Relaxed structures from a DFT study of these cases:
- W on In's site near the interface of amorphous Al2O3 on amorphous In3GaZn2O8
- W on In's site with added H near the interface of amorphous Al2O3 on amorphous In3GaZn2O8

They can include metastable forms and reference structures, such as a clean host or a free molecule. Learned potentials proposed many of the starting structures, and made any amorphous part.

A periodic cell (Al52Ga10HIn29O158WZn20, charge +4), relaxed in r2SCAN:
271
Lattice="11 0 0 0 11 0 0 0 26.1985" pbc="T T T"
O 0.33 10.045 0.217
O 7.534 9.461 0.268
In 8.217 3.522 0.387
O 5.428 7.102 0.384
In 2.539 3.708 0.617
Zn 3.611 0.309 0.745
Zn 6.929 0.24 0.778
O 9.179 5.199 0.963
Ga 5.69 5.258 0.982
O 6.009 3.222 1.114
In 3.433 7.427 1.12
In 9.405 9.116 1.073
O 1.308 7.716 1.175
O 3.827 5.188 1.406
In 0.065 6.014 1.405
Zn 0.045 2.405 1.621
O 9.18 2.231 1.672
O 3.269 9.65 1.725
O 3.294 2.013 1.889
Zn 1.335 9.714 1.963
O 1.028 3.959 2.277
O 5.839 0.12 2.404
O 9.448 7.486 2.383
O 0.857 0.779 2.562
O 8.853 10.528 2.565
In 5.335 2.132 2.742
O 6.492 5.688 2.671
Zn 8.426 5.75 2.672
O 3.979 7.236 3.17
Zn 4.081 5.145 3.391
Ga 10.315 0.103 3.514
Ga 2.334 1.536 3.453
Zn 8.868 2.744 3.484
O 0.558 6.497 3.622
O 0.229 9.439 3.631
In 4.273 9.466 3.551
O 7.16 1.986 3.904
O 9.415 4.524 3.978
Ga 10.194 7.737 4.081
In 7.254 10.718 4.093
O 4.673 3.488 4.196
Zn 2.308 7.099 4.247
O 6.131 8.953 4.229
O 3.517 0.353 4.275
In 0.618 4.42 4.317
In 6.341 6.895 4.497
O 10.049 1.543 4.596
O 2.631 5.272 4.825
O 1.759 2.551 4.894
O 8.498 7.133 4.954
O 2.917 8.691 5.192
Zn 1.163 9.49 5.361
O 8.837 10.214 5.529
In 6.303 2.873 5.588
O 6.802 4.988 5.641
O 10.808 8.111 5.891
Zn 4.302 0.499 6.015
O 6.346 0.539 5.964
In 8.909 5.05 5.993
In 3.149 3.829 6.128
O 0.043 4.815 6.333
O 5.166 6.939 6.256
In 9.118 1.098 6.43
Zn 1.167 1.539 6.504
O 4.524 2.354 6.642
In 8.813 8.432 6.712
O 8.123 3.007 6.761
O 1.28 10.616 6.877
Zn 0.338 6.569 7.025
In 3.828 8.217 7.057
Zn 5.83 5.461 7.272
O 10.631 1.772 7.614
O 9.296 6.496 7.61
O 4.325 10.259 7.586
O 2.098 2.846 7.723
O 1.716 7.76 7.89
O 7.168 8.829 7.912
In 6.403 10.819 7.964
O 4.162 4.69 8.066
Ga 0.878 9.481 8.228
O 8.287 0.632 8.355
In 3.972 2.548 8.704
In 7.718 2.818 8.822
O 10.139 9.254 8.909
O 5.91 1.723 9.026
In 0.378 3.07 8.997
O 6.779 4.943 8.981
Zn 8.643 5.678 9.194
O 4.38 7.917 9.158
O 9.451 3.933 9.648
In 6.521 8.049 9.688
In 3.888 10.047 9.73
Zn 2.137 7.495 9.805
O 3.272 1.028 9.942
O 1.772 9.661 9.87
In 9.338 0.127 10.03
In 4.74 5.306 9.987
O 6.023 10.032 10.274
O 1.744 3.819 10.411
O 10.837 1.456 10.468
O 8.437 7.23 10.465
Ga 10.075 8.146 10.464
Zn 1.515 0.551 10.613
O 0.406 6.934 10.686
O 4.569 3.347 10.785
O 7.956 1.758 10.863
Zn 5.958 1.905 11.037
O 3.106 6.325 11.018
O 5.935 6.616 11.258
Ga 2.932 2.93 11.613
In 9.284 3.072 11.65
O 9.738 9.643 11.583
In 1.309 5.343 11.837
O 3.786 9.461 11.944
Zn 7.733 6.304 12.079
Zn 5.591 10.346 12.166
O 2.183 1.38 12.305
In 4.362 7.428 12.305
O 10.944 3.584 12.607
O 8.081 4.549 12.684
O 5.527 1.111 12.768
O 2.816 4.22 12.942
O 6.194 8.743 13.181
Ga 10.28 9.923 13.326
O 10.258 0.784 13.557
O 8.267 7.507 13.65
Ga 1.005 1.538 13.661
In 2.6 9.556 13.655
O 0.528 5.808 13.791
O 0.582 8.655 13.769
H 9.181 7.386 13.941
O 3.291 7.529 13.989
O 5.717 3.749 14.25
Al 10.971 4.204 14.24
Ga 5.979 1.897 14.339
Al 7.537 4.115 14.315
Zn 3.899 4.394 14.439
O 7.814 2.324 14.463
O 1.586 0.05 14.612
W 7.12 8.841 14.737
Al 0.692 7.192 14.805
O 9.082 9.705 14.793
O 0.958 2.891 14.87
O 6.57 10.482 15.101
O 9.512 4.386 15.225
In 9.241 1.164 15.42
O 7.3 5.544 15.434
O 10.129 7.254 15.731
O 5.903 7.853 15.734
O 3.136 9.347 15.733
O 4.159 5.876 15.875
Al 3.49 7.597 15.86
Al 8.967 5.913 16.023
O 5.328 1.552 16.068
O 1.846 6.796 16.069
O 3.077 3.598 16.291
Al 9.775 8.936 16.342
Al 1.944 10.531 16.323
Al 5.811 5.738 16.433
O 8.069 8.474 16.626
Al 1.301 2.637 16.651
O 10.503 2.047 16.842
Al 2.333 5.203 16.751
Al 6.254 0.272 16.934
O 8.078 0.331 16.942
O 2.175 1.152 16.917
O 0.304 9.716 16.865
O 0.679 4.359 17.023
Al 4.534 2.856 17.051
O 5.754 4.141 17.292
Al 9.888 3.682 17.351
O 5.533 9.762 17.483
O 8.173 2.942 17.636
O 8.943 5.25 17.631
Al 6.571 8.25 17.585
O 3.851 7.703 17.816
O 6.591 6.433 17.916
Al 7.33 4.417 18.107
O 2.59 10.205 18.174
Al 8.074 1.38 18.38
Al 4.081 9.35 18.385
O 4.092 2.104 18.543
O 2.573 5.333 18.484
O 6.386 0.982 18.675
Al 0.858 9.606 18.671
Al 2.525 1.114 18.789
O 1.437 2.614 18.757
Al 2.804 6.959 19.084
O 10.208 3.515 19.17
Al 1.152 4.392 19.175
O 1.379 7.987 19.174
O 10.173 9.097 19.232
O 6.841 8.462 19.306
O 0.808 0.245 19.488
O 9.314 0.926 19.5
Al 10.886 1.877 19.517
O 0.075 5.765 19.47
Al 7.222 6.739 19.733
O 7.523 4.715 19.837
Al 5.077 1.528 19.939
Al 10.677 7.439 19.926
Al 9.462 5.045 19.954
O 8.935 6.806 20.036
O 4.502 9.357 20.117
Al 9.432 10.313 20.266
O 3.364 0.785 20.433
Al 6.281 9.691 20.499
O 3.494 6.73 20.694
O 5.921 2.812 20.948
O 1.835 4.275 20.924
O 5.976 6.304 20.909
O 7.947 10.038 21.047
O 5.785 0.351 21.161
O 0.425 1.907 21.241
Al 6.147 4.56 21.325
Al 0.896 0.193 21.448
O 1.921 9.755 21.45
Al 3.647 10.27 21.464
O 9.843 4.633 21.632
O 0.106 7.421 21.646
Al 2.91 5.432 21.718
O 10.35 10.418 21.733
Al 4.901 7.429 21.803
Al 1.324 3.071 22.117
O 6.152 8.723 22.063
Al 6.564 1.628 22.249
O 4.352 4.524 22.256
Al 1.633 8.146 22.405
Al 0.074 5.757 22.551
O 3.541 8.439 22.602
O 8.19 2.295 22.68
Al 7.582 9.547 22.706
O 7.173 4.827 22.819
O 1.861 6.306 22.831
O 2.713 2.368 22.991
Al 8.823 4.107 22.99
O 4.008 10.936 23.177
O 0.62 4.05 23.349
O 0.997 0.382 23.373
Al 10.445 10.009 23.438
O 7.029 0.071 23.516
Al 4.123 3.285 23.487
O 8.988 8.892 23.521
O 5.561 2.266 23.642
O 5.059 6.699 23.572
Al 2.634 0.795 23.82
O 9.752 5.858 23.774
O 0.721 8.803 23.878
Al 6.48 5.804 24.14
Al 4.081 8.044 24.239
Al 8.577 1.54 24.264
Al 5.403 10.884 24.301
Al 9.202 7.353 24.448
O 9.844 0.335 24.58
O 9.344 3.335 24.616
O 7.475 7.131 24.805
O 5.339 9.177 24.83
Al 0.067 3.826 24.984
O 3.981 3.353 25.262
Al 0.536 0.579 25.381
O 2.767 7.991 25.355
O 2.353 0.509 25.496
O 6.432 4.626 25.462
O 7.437 1.795 25.62
Al 5.669 2.59 25.555
Al 0.974 8.382 25.637
O 5.171 0.778 25.824
O 10.23 7.731 25.818
Al 6.5 8.244 25.809
O 0.523 2.313 25.866
O 0.991 4.951 25.975

A periodic cell (Al52Ga10HIn29O158WZn20, charge +3, net moment 1 μB), relaxed in r2SCAN:
271
Lattice="11 0 0 0 11 0 0 0 26.1985" pbc="T T T"
O 0.332 10.049 0.209
O 7.537 9.467 0.255
In 8.206 3.534 0.389
O 5.419 7.106 0.37
In 2.534 3.708 0.62
Zn 3.616 0.311 0.748
Zn 6.951 0.251 0.785
O 9.175 5.211 0.95
Ga 5.682 5.262 0.979
O 6.001 3.223 1.106
In 3.425 7.431 1.12
In 9.404 9.119 1.075
O 1.299 7.719 1.167
O 3.82 5.193 1.397
In 0.064 6.01 1.413
Zn 0.037 2.397 1.627
O 9.17 2.24 1.663
O 3.265 9.651 1.719
O 3.284 2.016 1.88
Zn 1.33 9.723 1.966
O 1.018 3.958 2.269
O 5.838 0.128 2.385
O 9.442 7.488 2.376
O 8.846 10.542 2.548
O 0.849 0.776 2.564
In 5.326 2.134 2.741
O 6.488 5.695 2.657
Zn 8.421 5.754 2.669
O 3.965 7.237 3.163
Zn 4.08 5.155 3.392
Ga 10.3 0.094 3.53
Ga 2.328 1.539 3.452
Zn 8.859 2.749 3.481
O 0.551 6.493 3.61
O 0.22 9.435 3.623
In 4.26 9.463 3.555
O 7.151 1.992 3.896
O 9.408 4.531 3.969
Ga 10.187 7.731 4.079
In 7.243 10.724 4.09
O 4.673 3.498 4.183
O 6.13 8.952 4.201
O 3.53 0.365 4.258
In 0.612 4.416 4.317
Zn 2.297 7.101 4.256
In 6.34 6.898 4.503
O 10.045 1.556 4.584
O 2.621 5.272 4.813
O 1.759 2.556 4.891
O 8.493 7.137 4.948
O 2.906 8.701 5.181
Zn 1.148 9.489 5.365
O 8.853 10.221 5.499
In 6.296 2.882 5.585
O 6.794 5 5.637
O 10.805 8.104 5.881
Zn 4.296 0.507 6.011
O 6.342 0.539 5.953
In 8.903 5.049 5.994
In 3.141 3.852 6.143
O 5.139 6.942 6.245
O 0.039 4.818 6.325
In 9.114 1.105 6.423
Zn 1.173 1.541 6.504
O 4.515 2.362 6.63
O 8.119 3.013 6.748
In 8.816 8.441 6.712
O 1.269 10.617 6.876
Zn 0.329 6.568 7.039
In 3.812 8.229 7.062
Zn 5.826 5.481 7.276
O 10.629 1.783 7.595
O 9.292 6.496 7.605
O 4.31 10.275 7.58
O 2.093 2.851 7.724
O 1.704 7.764 7.888
O 7.154 8.83 7.889
In 6.396 10.822 7.96
O 4.159 4.69 8.063
Ga 0.868 9.485 8.235
O 8.282 0.643 8.345
In 3.969 2.549 8.699
In 7.709 2.824 8.817
O 10.126 9.248 8.905
O 5.899 1.719 9.02
In 0.366 3.069 8.992
O 6.78 4.936 8.975
Zn 8.639 5.683 9.196
O 4.351 7.94 9.166
O 9.451 3.938 9.655
In 6.514 8.048 9.678
In 3.878 10.069 9.731
Zn 2.153 7.495 9.801
O 1.76 9.67 9.875
In 9.304 0.116 10.041
O 3.245 1.052 9.956
In 4.756 5.296 9.993
O 6.027 10.04 10.261
O 1.727 3.799 10.424
O 10.807 1.457 10.465
O 8.444 7.225 10.472
Ga 10.082 8.14 10.466
Zn 1.482 0.543 10.621
O 0.422 6.933 10.691
O 4.568 3.34 10.794
O 7.942 1.758 10.871
Zn 5.956 1.909 11.037
O 3.11 6.31 11.02
O 5.94 6.613 11.276
Ga 2.927 2.895 11.601
In 9.295 3.063 11.643
O 9.744 9.633 11.594
In 1.321 5.335 11.832
O 3.792 9.469 11.951
Zn 7.737 6.297 12.077
Zn 5.605 10.344 12.149
O 2.172 1.354 12.316
In 4.353 7.431 12.299
O 10.948 3.503 12.659
O 8.116 4.553 12.719
O 5.521 1.103 12.776
O 2.798 4.186 12.944
O 6.219 8.761 13.188
Ga 10.286 9.923 13.33
O 10.239 0.783 13.574
In 2.593 9.579 13.648
Ga 0.98 1.563 13.655
O 8.262 7.476 13.683
O 0.513 5.795 13.784
O 0.583 8.653 13.786
H 9.19 7.384 13.934
O 3.279 7.538 13.991
O 5.693 3.738 14.247
Ga 5.971 1.879 14.345
Al 7.486 4.106 14.306
Al 10.983 4.191 14.261
Zn 3.878 4.382 14.433
O 7.802 2.334 14.494
O 1.56 0.059 14.62
W 7.132 8.839 14.741
Al 0.699 7.18 14.799
O 9.081 9.689 14.795
O 0.979 2.891 14.902
O 6.575 10.478 15.124
O 9.582 4.37 15.326
In 9.249 1.176 15.431
O 7.314 5.513 15.452
O 10.143 7.247 15.743
O 5.918 7.836 15.741
O 3.135 9.355 15.737
Al 3.484 7.601 15.85
O 4.157 5.875 15.877
Al 8.978 5.913 16.041
O 5.332 1.548 16.079
O 1.848 6.786 16.069
O 3.093 3.595 16.303
Al 9.784 8.929 16.341
Al 1.938 10.535 16.319
Al 5.811 5.745 16.434
O 8.083 8.466 16.644
Al 1.316 2.633 16.673
Al 2.362 5.204 16.759
Al 6.268 0.266 16.934
O 2.19 1.148 16.927
O 10.515 2.043 16.867
O 0.306 9.717 16.874
O 8.092 0.334 16.95
Al 4.545 2.853 17.059
O 0.713 4.357 17.071
Al 9.894 3.696 17.322
O 5.754 4.146 17.297
O 5.541 9.761 17.49
O 8.176 2.951 17.632
Al 6.578 8.248 17.587
O 8.947 5.266 17.661
O 3.851 7.706 17.816
O 6.59 6.431 17.922
Al 7.332 4.424 18.106
O 2.592 10.204 18.185
Al 8.081 1.391 18.38
Al 4.084 9.351 18.383
O 2.594 5.337 18.494
O 4.099 2.104 18.552
O 6.395 0.984 18.677
Al 0.861 9.607 18.674
Al 2.533 1.109 18.796
O 1.45 2.607 18.769
Al 1.149 4.396 19.149
Al 2.807 6.965 19.085
O 10.215 3.521 19.159
O 1.381 7.989 19.178
O 10.175 9.1 19.239
O 6.842 8.46 19.309
O 0.806 0.245 19.492
O 9.314 0.934 19.506
Al 10.889 1.883 19.509
O 0.08 5.773 19.468
Al 7.224 6.739 19.735
O 7.519 4.715 19.84
Al 5.085 1.527 19.942
Al 9.467 5.048 19.937
Al 10.676 7.443 19.928
O 8.935 6.808 20.042
O 4.503 9.357 20.118
Al 9.434 10.32 20.266
O 3.368 0.783 20.439
Al 6.283 9.691 20.497
O 3.495 6.738 20.696
O 1.829 4.282 20.918
O 5.975 6.306 20.91
O 5.924 2.812 20.95
O 7.949 10.038 21.046
O 5.791 0.352 21.16
O 0.422 1.911 21.239
Al 6.151 4.561 21.321
Al 0.895 0.198 21.448
O 1.918 9.756 21.45
Al 3.645 10.266 21.466
O 9.843 4.636 21.621
O 0.105 7.426 21.647
Al 2.908 5.434 21.71
O 10.349 10.425 21.736
Al 4.901 7.432 21.802
Al 1.321 3.078 22.109
O 6.154 8.723 22.062
O 4.35 4.526 22.249
Al 6.567 1.628 22.253
Al 1.631 8.149 22.406
Al 0.072 5.759 22.543
O 3.541 8.445 22.603
O 8.192 2.299 22.679
Al 7.581 9.552 22.705
O 7.173 4.831 22.816
O 1.861 6.309 22.826
O 2.71 2.375 22.985
Al 8.825 4.117 22.985
O 4.008 10.941 23.174
O 0.615 4.053 23.345
O 1 0.386 23.371
Al 10.445 10.014 23.439
O 7.023 0.073 23.511
Al 4.121 3.291 23.483
O 8.988 8.898 23.518
O 5.561 2.274 23.638
O 5.056 6.7 23.568
Al 2.635 0.804 23.819
O 9.746 5.864 23.762
O 0.72 8.808 23.875
Al 6.477 5.808 24.137
Al 4.08 8.043 24.241
Al 8.587 1.559 24.266
Al 5.402 10.885 24.301
Al 9.198 7.358 24.444
O 9.846 0.344 24.577
O 9.344 3.344 24.612
O 7.471 7.138 24.798
O 5.337 9.179 24.826
Al 0.066 3.829 24.984
O 3.976 3.357 25.256
O 2.762 7.992 25.35
Al 0.54 0.583 25.381
O 2.356 0.517 25.494
O 6.428 4.632 25.457
O 7.438 1.802 25.613
Al 5.664 2.59 25.552
Al 0.97 8.385 25.637
O 5.169 0.783 25.817
O 10.226 7.739 25.81
Al 6.498 8.249 25.808
O 0.519 2.316 25.863
O 0.989 4.956 25.97

A periodic cell (Al52Ga10HIn29O158WZn20, charge +2), relaxed in r2SCAN:
271
Lattice="11 0 0 0 11 0 0 0 26.1985" pbc="T T T"
O 0.314 10.057 0.216
O 7.523 9.465 0.254
In 8.225 3.508 0.4
In 2.547 3.748 0.648
O 5.527 7.149 0.609
Zn 6.9 0.226 0.798
Zn 3.564 0.342 0.768
O 9.215 5.172 1.009
Ga 5.722 5.266 1.041
In 3.462 7.46 1.106
In 9.387 9.11 1.071
O 5.965 3.191 1.152
O 1.312 7.728 1.163
O 3.845 5.218 1.429
In 0.081 6.024 1.409
Zn 0.047 2.42 1.625
O 9.178 2.232 1.706
O 3.265 9.677 1.744
O 3.288 2.034 1.924
Zn 1.328 9.709 1.963
O 1.038 3.974 2.286
O 5.847 0.113 2.445
O 9.467 7.491 2.401
O 0.866 0.789 2.571
O 8.866 10.51 2.587
Zn 8.459 5.739 2.707
In 5.325 2.126 2.796
O 6.524 5.633 2.755
O 3.962 7.276 3.177
Zn 4.119 5.189 3.415
Ga 10.331 0.098 3.521
Ga 2.334 1.539 3.482
Zn 8.882 2.752 3.517
O 0.587 6.514 3.627
In 4.298 9.479 3.561
O 0.264 9.448 3.666
O 7.169 1.991 3.928
O 9.454 4.524 4.019
Ga 10.228 7.749 4.102
In 7.28 10.723 4.133
O 4.703 3.529 4.229
O 3.554 0.381 4.299
In 0.655 4.443 4.335
Zn 2.325 7.135 4.28
O 6.156 8.954 4.253
In 6.398 6.902 4.541
O 10.064 1.535 4.599
O 2.662 5.301 4.839
O 1.785 2.57 4.919
O 8.548 7.147 4.984
O 2.942 8.725 5.234
Zn 1.183 9.514 5.425
In 6.348 2.902 5.617
O 8.877 10.21 5.558
O 6.864 5.012 5.686
O 10.857 8.112 5.921
Zn 4.348 0.515 6.048
O 6.382 0.537 5.993
In 8.972 5.048 6.045
In 3.195 3.865 6.146
O 0.111 4.864 6.346
O 5.197 6.95 6.276
In 9.195 1.092 6.46
Zn 1.229 1.573 6.564
O 4.566 2.384 6.649
In 8.869 8.427 6.749
O 8.175 3.001 6.752
O 1.238 10.642 6.952
Zn 0.406 6.597 7.094
In 3.882 8.25 7.095
Zn 5.898 5.499 7.323
O 10.662 1.955 7.572
O 4.358 10.295 7.619
O 9.362 6.498 7.652
O 2.169 2.876 7.755
O 7.23 8.821 7.948
O 1.788 7.773 7.966
In 6.469 10.838 8
O 4.219 4.748 8.103
Ga 0.962 9.474 8.321
O 8.387 0.615 8.377
In 4.055 2.617 8.718
In 7.835 2.842 8.828
O 6.001 1.79 8.978
O 6.878 4.938 8.977
O 10.243 9.258 9.031
In 0.447 3.114 9.056
O 4.421 7.954 9.182
Zn 8.711 5.704 9.265
O 9.514 3.939 9.714
In 6.613 8.115 9.768
In 3.983 10.086 9.802
Zn 2.367 7.521 9.915
O 1.884 9.689 9.949
O 3.361 1.095 9.982
In 4.808 5.383 10.043
In 9.393 0.099 10.099
O 6.093 10.141 10.185
O 10.915 1.442 10.421
O 1.837 3.862 10.44
O 8.597 7.248 10.541
Zn 1.591 0.566 10.623
Ga 10.235 8.155 10.606
O 0.6 6.969 10.743
O 4.644 3.402 10.769
O 8.014 1.714 10.863
Zn 6.029 1.96 10.973
O 3.321 6.399 11.218
O 6.097 6.646 11.2
Ga 3.026 2.879 11.59
In 9.328 2.992 11.723
O 9.797 9.649 11.711
In 1.5 5.398 11.922
Zn 7.859 6.282 12.112
O 4.026 9.433 12.052
Zn 5.738 10.458 12.195
O 2.228 1.361 12.323
H 8.072 9.296 12.341
O 0.02 3.534 12.611
O 7.133 9.203 12.621
O 5.428 1.244 12.663
O 8.084 4.487 12.658
In 4.748 7.408 12.661
O 2.845 4.106 12.964
O 10.15 0.971 13.352
Ga 0.902 1.651 13.518
Ga 10.518 10.062 13.462
In 2.587 9.436 13.573
O 0.61 8.533 13.702
O 0.592 5.745 13.839
O 8.204 7.34 13.819
O 3.211 7.422 14.007
Ga 5.92 2 14.218
O 5.707 3.828 14.21
Al 10.938 4.188 14.242
Al 7.564 4.129 14.326
Zn 3.881 4.419 14.442
O 1.271 10.92 14.418
O 7.75 2.321 14.461
W 6.964 8.43 14.517
Al 0.65 7.155 14.835
O 6.358 10.17 14.798
O 0.901 2.86 14.873
O 9.338 9.952 14.888
O 9.421 4.409 15.121
In 9.165 1.075 15.346
O 7.229 5.498 15.486
O 3.032 9.351 15.666
O 10.122 7.226 15.813
Al 3.484 7.568 15.841
O 5.638 7.645 15.831
O 5.25 1.483 15.911
O 4.012 5.752 15.927
Al 8.908 5.923 15.99
O 1.801 6.791 16.122
Al 1.766 10.472 16.186
O 2.997 3.49 16.311
Al 9.687 8.906 16.268
Al 5.714 5.754 16.431
O 7.912 8.382 16.428
Al 6.119 10.992 16.378
Al 1.22 2.591 16.63
Al 2.295 5.146 16.703
O 7.794 0.328 16.833
O 2.049 1.061 16.82
O 10.378 2.01 16.794
O 0.242 9.666 16.869
Al 4.501 2.781 16.976
O 0.594 4.306 17.021
O 5.669 4.103 17.275
Al 9.765 3.588 17.395
O 5.428 9.752 17.393
Al 6.465 8.213 17.494
O 8.859 5.16 17.593
O 8.022 2.848 17.793
O 3.776 7.7 17.801
O 6.528 6.395 17.954
Al 7.229 4.396 18.122
O 2.542 10.192 18.189
Al 7.871 1.207 18.376
O 4.154 1.921 18.441
O 2.493 5.279 18.443
Al 4.023 9.341 18.36
Al 0.783 9.591 18.627
Al 2.489 1.042 18.707
O 1.401 2.546 18.699
Al 2.654 6.93 18.957
O 6.407 0.572 19.141
Al 1.064 4.354 19.117
O 1.274 7.977 19.13
O 10.184 3.481 19.185
O 6.815 8.529 19.218
O 10.091 9.083 19.223
O 9.284 0.867 19.374
O 0.76 0.195 19.496
Al 10.843 1.824 19.496
O 0.003 5.745 19.456
Al 7.163 6.79 19.702
O 7.449 4.73 19.861
Al 9.389 5.035 19.947
Al 10.614 7.431 19.904
Al 5.012 1.51 19.983
O 8.875 6.805 20.023
O 4.485 9.32 20.125
Al 6.329 9.963 20.296
Al 9.424 10.328 20.258
O 3.278 0.843 20.41
O 3.379 6.768 20.546
O 1.803 4.277 20.882
O 5.873 6.376 20.859
O 5.861 2.81 20.956
O 7.92 10.207 21.068
O 0.422 1.89 21.22
Al 6.072 4.618 21.324
Al 4.776 7.742 21.316
Al 0.925 0.178 21.437
O 5.51 0.34 21.374
O 2.019 9.79 21.516
Al 3.738 10.439 21.496
O 9.783 4.633 21.627
Al 2.889 5.477 21.64
O 0.09 7.433 21.617
O 10.379 10.391 21.71
O 6.129 8.77 21.944
Al 1.32 3.075 22.088
O 4.311 4.56 22.199
Al 6.459 1.654 22.309
Al 1.64 8.147 22.388
Al 0.048 5.754 22.524
O 3.575 8.281 22.579
O 8.12 2.275 22.684
Al 7.502 9.565 22.663
O 7.127 4.841 22.819
O 1.829 6.293 22.787
O 2.713 2.404 23.003
Al 8.761 4.074 22.966
O 0.586 4.035 23.322
O 3.925 10.897 23.296
O 0.967 0.411 23.401
Al 10.408 10.001 23.418
Al 4.091 3.388 23.517
O 8.933 8.899 23.471
O 6.962 0.073 23.554
O 5.532 2.37 23.684
O 9.768 5.878 23.775
Al 2.594 0.847 23.872
O 0.696 8.802 23.859
O 4.951 6.43 24.043
Al 6.497 5.754 24.226
Al 4.087 7.896 24.211
Al 8.511 1.51 24.265
Al 9.196 7.375 24.422
Al 5.353 10.791 24.355
O 9.791 0.315 24.564
O 9.294 3.342 24.593
O 7.497 7.107 24.837
O 5.333 9.084 24.814
Al 0.026 3.841 24.962
O 3.965 3.382 25.301
O 2.765 8.03 25.347
Al 0.478 0.596 25.371
O 2.295 0.6 25.549
Al 5.644 2.579 25.59
O 6.543 4.594 25.566
Al 0.972 8.398 25.624
O 7.415 1.774 25.652
O 5.141 0.753 25.838
O 10.219 7.755 25.804
Al 6.5 8.205 25.826
O 0.412 2.322 25.86
O 0.982 4.941 25.966
